Relaxed structures: I41/amd Sn(110) on P63/mmc Ta2GaC(0001)

4 cells of Sn(110) on 6 of Ta2GaC(0001), with [001] along [11-20]; the film is strained by −2.5% and −2.8% in the plane and +2.3% along its normal. The learned potential PET-MAD placed the film on the substrate, for up to three pairs of terminations. DFT then relaxed up to 6 Å on each side of the interface, with the rest of the substrate held and the rest of the film rigid, and the same atoms of each slab alone.

The interface (C12Ga12Sn24Ta24), relaxed in r2SCAN+rVV10:
72
Lattice="3.0966 0 0 0 16.0903 0 0 0 38.4" pbc="T T F"
Ga 0.002 1.788 7.037
Ga 1.55 4.469 7.037
Ga 0.002 7.151 7.037
Ga 1.55 9.833 7.037
Ga 0.002 12.514 7.037
Ga 1.55 15.196 7.037
Ta 1.55 0.899 9.162
Ta 0.001 3.58 9.162
Ta 1.55 6.262 9.162
Ta 0.001 8.944 9.162
Ta 1.55 11.626 9.162
Ta 0.001 14.307 9.162
C 0.002 0.003 10.398
C 1.55 2.685 10.398
C 0.002 5.367 10.398
C 1.55 8.049 10.398
C 0.002 10.73 10.398
C 1.55 13.412 10.398
Ta 0 1.792 11.655
Ta 1.548 4.474 11.655
Ta 0 7.156 11.655
Ta 1.548 9.837 11.655
Ta 0 12.519 11.655
Ta 1.548 15.201 11.655
Ga 1.548 0.894 13.809
Ga 0 3.576 13.809
Ga 1.548 6.257 13.809
Ga 0 8.939 13.809
Ga 1.548 11.621 13.809
Ga 0 14.303 13.809
Ta 0.003 7.16 15.948
Ta 3.087 1.82 15.972
Ta 1.538 4.48 15.973
Ta 1.56 9.863 15.965
Ta 0.011 12.534 15.972
Ta 1.547 15.207 15.953
C 3.092 0.016 17.173
C 1.53 2.697 17.222
C 3.087 5.371 17.231
C 1.557 8.063 17.17
C 0.017 10.739 17.208
C 1.558 13.424 17.238
Ta 1.542 0.88 18.418
Ta 3.072 3.58 18.443
Ta 1.542 6.3 18.398
Ta 0.013 8.929 18.422
Ta 1.569 11.619 18.421
Ta 0.007 14.347 18.413
Sn 3.076 0.387 20.795
Sn 1.439 4.417 20.771
Sn 1.609 8.281 20.788
Sn 0.06 12.366 20.751
Sn 3.03 14.413 22.896
Sn 0.451 2.401 23.009
Sn 1.629 6.356 22.987
Sn 0.269 10.378 23.034
Sn 2.63 4.327 25.147
Sn 0.742 0.404 25.195
Sn 1.032 8.396 25.174
Sn 2.854 12.354 25.2
Sn 1.876 2.334 27.249
Sn 0.328 6.356 27.249
Sn 1.876 10.379 27.249
Sn 0.328 14.401 27.249
Sn 2.648 0.323 29.419
Sn 1.1 4.345 29.419
Sn 2.648 8.368 29.419
Sn 1.1 12.39 29.419
Sn 0.334 2.331 31.47
Sn 1.882 6.354 31.47
Sn 0.334 10.376 31.47
Sn 1.882 14.399 31.47

The strained slab of I41/amd Sn(110) alone (Sn24), relaxed in r2SCAN+rVV10:
24
Lattice="3.0966 0 0 0 16.0903 0 0 0 24" pbc="T T F"
Sn 0.165 0.086 6.747
Sn 1.706 4.111 6.748
Sn 0.164 8.131 6.748
Sn 1.718 12.155 6.746
Sn 0.251 2.247 8.779
Sn 1.807 6.271 8.78
Sn 0.267 10.294 8.777
Sn 1.794 14.316 8.779
Sn 1.588 0.302 10.933
Sn 0.03 4.324 10.933
Sn 1.577 8.348 10.932
Sn 0.044 12.37 10.931
Sn 1.9 2.425 13.029
Sn 0.352 6.448 13.029
Sn 1.9 10.47 13.029
Sn 0.352 14.493 13.029
Sn 2.672 0.414 15.199
Sn 1.123 4.437 15.199
Sn 2.672 8.459 15.199
Sn 1.123 12.482 15.199
Sn 0.358 2.423 17.25
Sn 1.906 6.445 17.25
Sn 0.358 10.468 17.25
Sn 1.906 14.49 17.25
